Relaxed structures: P63/mmc Ti(10-11) on Fm-3m Al(100)

3 cells of Ti(10-11) on 6 of Al(100), with [2-1-1-3] along [011]; the film is strained by +3.9% and −1.7% in the plane and −1.3% along its normal. The learned potential PET-MAD placed the film on the substrate, for up to three pairs of terminations. DFT then relaxed up to 6 Å on each side of the interface, with the rest of the substrate held and the rest of the film rigid, and the same atoms of each slab alone.

The interface (Al36Ti36), relaxed in r2SCAN+rVV10:
72
Lattice="-5.6254 0 0 -2.8127 -8.4381 0 0 0 38.4" pbc="T T F"
Al -7.034 -7.035 7.636
Al -4.221 -7.035 7.636
Al -4.221 -4.223 7.636
Al -1.409 -4.223 7.636
Al -4.221 -1.41 7.636
Al -1.409 -1.41 7.636
Al -5.628 -5.627 9.666
Al -2.815 -5.627 9.666
Al -5.628 -2.814 9.666
Al -2.815 -2.814 9.666
Al -2.815 -0.002 9.666
Al -0.003 -0.002 9.666
Al -7.032 -7.032 11.68
Al -4.219 -7.032 11.68
Al -4.219 -4.219 11.68
Al -1.407 -4.219 11.68
Al -4.219 -1.407 11.68
Al -1.407 -1.407 11.68
Al -5.626 -8.43 13.671
Al -2.812 -8.43 13.677
Al -5.628 -5.627 13.672
Al -2.816 -5.627 13.674
Al -5.624 -2.808 13.678
Al -2.811 -2.808 13.677
Al -7.026 -7.017 15.706
Al -4.216 -7.022 15.702
Al -7.003 -4.202 15.717
Al -4.189 -4.215 15.71
Al -4.244 -1.397 15.725
Al -1.433 -1.392 15.706
Al -5.657 -8.415 17.729
Al -2.88 -8.416 17.716
Al -5.543 -5.604 17.731
Al -2.757 -5.611 17.718
Al -5.63 -2.799 17.734
Al -2.807 -2.787 17.741
Ti -7.006 -6.985 19.726
Ti -6.87 -4.241 19.728
Ti -4.392 -1.315 19.678
Ti -4.191 -7.029 19.824
Ti -4.035 -4.247 19.759
Ti -1.588 -1.367 19.814
Ti -5.841 -8.215 21.827
Ti -5.397 -5.415 21.822
Ti -4.191 -2.565 21.949
Ti -2.551 -5.849 21.992
Ti -0.201 -0.234 22.028
Ti -1.34 -3.019 22.164
Ti -4.274 -6.993 23.998
Ti -3.333 -4.127 24.032
Ti -2.413 -1.315 24.018
Ti -7.113 -7.614 24.385
Ti -6.176 -4.801 24.385
Ti -5.238 -1.988 24.385
Ti -2.643 -5.826 26.184
Ti -1.706 -3.013 26.184
Ti -0.768 -0.201 26.184
Ti -5.446 -6.516 26.579
Ti -4.508 -3.704 26.579
Ti -3.571 -0.891 26.579
Ti -7.534 -7.542 28.364
Ti -6.596 -4.729 28.364
Ti -5.659 -1.916 28.364
Ti -4.678 -8.217 28.808
Ti -3.74 -5.404 28.808
Ti -2.802 -2.592 28.808
Ti -5.936 -6.434 30.413
Ti -4.998 -3.622 30.413
Ti -4.061 -0.809 30.413
Ti -3.12 -7.147 30.819
Ti -2.183 -4.335 30.819
Ti -1.245 -1.522 30.819

The strained slab of P63/mmc Ti(10-11) alone (Ti36), relaxed in r2SCAN+rVV10:
36
Lattice="-5.6254 0 0 -2.8127 -8.4381 0 0 0 25.6" pbc="T T F"
Ti -6.67 -6.213 7.198
Ti -5.734 -3.4 7.199
Ti -4.798 -0.59 7.2
Ti -3.768 -6.847 7.617
Ti -2.832 -4.036 7.615
Ti -1.898 -1.223 7.616
Ti -6.031 -7.958 9.28
Ti -5.09 -5.145 9.281
Ti -4.151 -2.331 9.282
Ti -2.208 -5.765 9.698
Ti -1.27 -2.953 9.699
Ti -0.336 -0.141 9.7
Ti -4.286 -6.806 11.508
Ti -3.348 -3.994 11.508
Ti -2.411 -1.181 11.508
Ti -7.085 -7.501 11.898
Ti -6.148 -4.688 11.898
Ti -5.21 -1.876 11.898
Ti -2.615 -5.713 13.697
Ti -1.677 -2.9 13.697
Ti -0.74 -0.088 13.697
Ti -5.418 -6.404 14.092
Ti -4.48 -3.591 14.092
Ti -3.543 -0.778 14.092
Ti -7.506 -7.429 15.877
Ti -6.568 -4.616 15.877
Ti -5.631 -1.803 15.877
Ti -4.649 -8.104 16.32
Ti -3.712 -5.291 16.32
Ti -2.774 -2.479 16.32
Ti -5.908 -6.321 17.925
Ti -4.97 -3.509 17.925
Ti -4.033 -0.696 17.925
Ti -3.092 -7.034 18.332
Ti -2.155 -4.222 18.332
Ti -1.217 -1.409 18.332
